Relaxed crystal structures

CdInGaS4 (I-4), relaxed in r2SCAN+rVV10:
{"group": "I-4", "cell": {"a": 5.742, "c": 10.303}, "sites": [["Cd", "2a", 0, 0, 0], ["In", "2b", 0, 0, 0.5], ["Ga", "2c", 0, 0.5, 0.25], ["S", "8g", 0.2498, 0.26, 0.142]]}

CuInSiS4 (I-4), relaxed in r2SCAN+rVV10:
{"group": "I-4", "cell": {"a": 5.199, "c": 10.643}, "sites": [["Cu", "2a", 0, 0, 0], ["Si", "2b", 0, 0, 0.5], ["In", "2c", 0, 0.5, 0.25], ["S", "8g", 0.2902, 0.2395, 0.1174]]}

CuInSiS4 (Cmcm), relaxed in r2SCAN+rVV10:
{"group": "Cmcm", "cell": {"a": 6.961, "b": 10.567, "c": 7.46}, "sites": [["In", "4a", 0, 0, 0], ["Si", "4c", 0, 0.3467, 0.25], ["Cu", "4c", 0, 0.6486, 0.25], ["S", "8f", 0, 0.2439, 0.0113], ["S", "8g", 0.2323, 0.4892, 0.25]]}

CuInSiS4 (I-4), relaxed in r2SCAN+rVV10:
{"group": "I-4", "cell": {"a": 5.224, "c": 10.513}, "sites": [["In", "2a", 0, 0, 0], ["Si", "2b", 0, 0, 0.5], ["Cu", "2c", 0, 0.5, 0.25], ["S", "8g", 0.2886, 0.2694, 0.1317]]}
